Relaxed structures: Fm-3m LaS(100) on I41/amd ScVO4(110)

5 cells of LaS(100) on 3 of ScVO4(110), with [001] along [001]; the film is strained by +4.3% and −2.0% in the plane and −0.2% along its normal. The learned potential PET-MAD placed the film on the substrate, for up to three pairs of terminations. DFT then relaxed up to 6 Å on each side of the interface, with the rest of the substrate held and the rest of the film rigid, and the same atoms of each slab alone.

The interface (20 La, 96 O, 20 S, 24 Sc and 24 V atoms), relaxed in r2SCAN+rVV10:
184
Lattice="3.2922 5.1561 0 -13.7592 5.1561 0 0 0 43.2" pbc="T T F"
O -1.333 1.105 6.656
O -6.718 4.062 6.653
O -1.034 4.062 6.653
O -9.409 6.261 6.656
O -3.725 6.261 6.656
O -9.11 9.218 6.653
V -6.876 2.584 7.491
V -1.192 2.584 7.491
V -9.268 7.74 7.491
Sc -10.915 5.165 7.748
Sc -5.231 5.165 7.748
Sc 0.453 5.165 7.748
O -2.611 2.284 8.46
O -5.472 2.877 8.477
O 0.211 2.877 8.477
O -10.687 7.44 8.46
O -5.003 7.44 8.46
O -7.864 8.033 8.477
O -9.465 4.738 9.113
O -3.781 4.738 9.113
O 1.903 4.738 9.113
O -12.368 5.58 9.111
O -6.685 5.58 9.111
O -1.001 5.58 9.111
V 0.002 0.001 10.016
Sc -4.035 2.58 9.961
Sc 1.649 2.58 9.961
V -8.073 5.157 10.016
V -2.39 5.157 10.016
Sc -6.427 7.736 9.961
O -0.193 1.397 10.943
O -7.876 3.754 10.933
O -2.193 3.754 10.933
O -8.269 6.553 10.943
O -2.585 6.553 10.943
O -10.268 8.91 10.933
O -3.025 1.418 11.472
O -5.047 3.737 11.476
O 0.637 3.737 11.476
O -11.101 6.574 11.472
O -5.417 6.574 11.472
O -7.439 8.893 11.476
Sc -6.88 2.578 12.4
Sc -1.196 2.578 12.4
V -10.917 5.156 12.4
V -5.234 5.156 12.4
V 0.45 5.156 12.4
Sc -9.271 7.734 12.4
O -12.285 4.733 13.326
O -6.602 4.733 13.326
O -0.918 4.733 13.326
O -9.549 5.579 13.326
O -3.865 5.579 13.326
O 1.818 5.579 13.326
O -5.406 2.155 13.87
O 0.278 2.155 13.87
O -2.67 3.001 13.87
O -7.797 7.311 13.87
O -10.745 8.157 13.87
O -5.061 8.157 13.87
Sc 0 0 14.796
V -4.038 2.578 14.796
V 1.646 2.578 14.796
Sc -8.075 5.156 14.796
Sc -2.392 5.156 14.796
V -6.429 7.734 14.796
O -9.913 3.997 15.721
O -4.229 3.997 15.721
O 1.454 3.997 15.721
O -11.921 6.315 15.721
O -6.237 6.315 15.721
O -0.554 6.315 15.721
O -1.004 1.159 16.265
O -7.071 3.997 16.265
O -1.388 3.997 16.265
O -9.079 6.315 16.265
O -3.396 6.315 16.265
O -9.463 9.153 16.265
V -6.88 2.578 17.191
V -1.196 2.578 17.191
Sc -10.917 5.156 17.191
Sc -5.234 5.156 17.191
Sc 0.45 5.156 17.191
V -9.271 7.734 17.191
O -2.564 2.155 18.116
O -5.512 3.001 18.116
O 0.172 3.001 18.116
O -10.639 7.311 18.116
O -4.955 7.311 18.116
O -7.903 8.157 18.116
O -9.443 4.733 18.661
O -3.76 4.733 18.661
O 1.924 4.733 18.661
O -12.391 5.579 18.661
O -6.707 5.579 18.661
O -1.024 5.579 18.661
V 0 0 19.586
Sc -4.038 2.578 19.586
Sc 1.646 2.578 19.586
V -8.075 5.156 19.586
V -2.392 5.156 19.586
Sc -6.429 7.734 19.586
O -0.18 1.415 20.517
O -7.879 3.747 20.534
O -2.21 3.755 20.532
O -8.287 6.559 20.538
O -2.594 6.574 20.526
O -10.256 8.901 20.541
O -3.07 1.423 20.999
O 0.695 3.762 20.987
O -5.459 6.584 21.028
O -7.418 8.869 21.046
O -5.052 3.745 21.069
O -11.123 6.573 21.094
V -10.93 5.116 21.945
V -5.241 5.188 21.939
V 0.478 5.17 21.881
Sc -6.832 2.618 21.999
Sc -9.321 7.685 22.028
Sc -1.191 2.601 22.102
O -0.897 4.717 22.778
O 1.857 5.641 22.771
O -12.263 4.595 22.913
O -6.611 4.816 22.881
O -9.549 5.514 22.866
O -3.881 5.711 22.866
O 0.254 2.313 23.591
O -5.375 2.424 23.62
O -2.624 2.943 23.628
O -7.913 7.246 23.634
O -4.924 8.148 23.585
O -10.74 7.89 23.697
Sc -2.463 4.923 24.034
Sc 0.134 0.369 24.058
Sc -8.146 5.046 24.22
V -6.402 7.588 24.389
V -4.107 2.393 24.71
V 1.712 2.914 24.712
O 1.971 4.624 25.307
O -1.053 5.859 25.332
O -9.722 4.007 25.368
O -6.363 6.074 25.46
O -3.523 4.219 25.63
O -12.654 6.342 25.678
La -5.479 4.219 26.88
La -10.876 6.552 27.15
La -0.859 0.547 27.288
La -1.744 4.921 27.328
La -6.545 7.84 27.35
S -8.255 5.303 27.748
S -3.213 2.212 27.813
S 0.615 3.273 27.817
S -3.936 6.693 27.763
S -9.103 9.119 27.785
S -5.712 3.872 30.449
S -10.681 6.775 30.427
S -0.939 0.643 30.451
S -1.689 4.848 30.462
S -6.555 7.885 30.465
La -3.331 2.264 30.62
La 0.699 3.229 30.634
La -8.199 5.311 30.598
La -4.081 6.434 30.622
La -9.018 9.362 30.63
La -0.927 0.683 33.493
S -3.353 2.228 33.482
S 0.715 3.26 33.482
La -5.772 3.776 33.493
La -1.704 4.808 33.493
S -8.198 5.322 33.482
S -4.13 6.353 33.482
La -10.617 6.87 33.493
La -6.549 7.901 33.493
S -8.975 9.447 33.482
La -3.355 2.225 36.275
La 0.714 3.257 36.275
La -8.2 5.319 36.275
La -4.131 6.35 36.275
La -8.976 9.444 36.275
S -0.93 0.68 36.525
S -5.776 3.774 36.525
S -1.707 4.805 36.525
S -10.621 6.867 36.525
S -6.552 7.899 36.525

The strained slab of Fm-3m LaS(100) alone (20 La and 20 S atoms), relaxed in r2SCAN+rVV10:
40
Lattice="3.2922 5.1561 0 -13.7592 5.1561 0 0 0 22.4" pbc="T T F"
S -3.357 2.255 6.708
S 0.712 3.286 6.708
S -8.202 5.348 6.708
S -4.134 6.38 6.708
S -8.979 9.473 6.708
La -0.934 0.708 6.963
La -5.78 3.801 6.963
La -1.711 4.833 6.963
La -10.625 6.895 6.963
La -6.556 7.926 6.963
La -3.356 2.255 9.727
La 0.712 3.286 9.727
La -8.202 5.349 9.727
La -4.133 6.38 9.727
La -8.978 9.474 9.727
S -0.933 0.708 9.759
S -5.779 3.802 9.759
S -1.71 4.833 9.759
S -10.624 6.896 9.759
S -6.555 7.927 9.759
S -3.357 2.254 12.65
S 0.711 3.285 12.65
S -8.203 5.348 12.65
S -4.134 6.379 12.65
S -8.979 9.473 12.65
La -0.931 0.708 12.661
La -5.777 3.802 12.661
La -1.708 4.833 12.661
La -10.622 6.896 12.661
La -6.553 7.927 12.661
La -3.359 2.251 15.443
La 0.71 3.282 15.443
La -8.204 5.345 15.443
La -4.136 6.376 15.443
La -8.981 9.47 15.443
S -0.935 0.706 15.693
S -5.78 3.8 15.693
S -1.711 4.831 15.693
S -10.625 6.893 15.693
S -6.557 7.924 15.693
